Relaxed surfaces of Ni5TaPoSe (Cmmm)

Miller indices refer to the conventional cell with roughly a = 5.2 Å, b = 19.1 Å, c = 5.2 Å. A slab's termination, or an adsorbate's site, needn't be the most stable one. Unless it was free, the lattice is the bulk crystal's, which may come from another functional.

A (010) slab (20 Ni, 4 Po, 4 Se and 4 Ta atoms), relaxed in r2SCAN+rVV10:
32
Lattice="5.1928 0 0 0 5.204 0 0 0 31.6738" pbc="T T F"
Po 0 0 7.468
Se 2.596 2.602 7.879
Ni 1.301 1.303 9.319
Ni 3.891 1.303 9.319
Ni 1.301 3.901 9.319
Ni 3.891 3.901 9.319
Ni 0 0 11.069
Ta 2.596 0 11.064
Ta 0 2.602 11.063
Ni 2.596 2.602 11.06
Ni 1.302 1.308 12.806
Ni 3.891 1.308 12.806
Ni 1.302 3.896 12.806
Ni 3.891 3.896 12.806
Se 2.596 2.602 14.26
Po 0 0 14.675
Po 0 2.602 16.999
Se 2.596 0 17.414
Ni 1.302 1.294 18.867
Ni 3.891 1.294 18.867
Ni 1.302 3.91 18.867
Ni 3.891 3.91 18.867
Ta 0 0 20.611
Ni 2.596 0 20.614
Ni 0 2.602 20.605
Ta 2.596 2.602 20.61
Ni 1.301 1.299 22.355
Ni 3.891 1.299 22.355
Ni 1.301 3.905 22.355
Ni 3.891 3.905 22.355
Se 2.596 0 23.795
Po 0 2.602 24.206
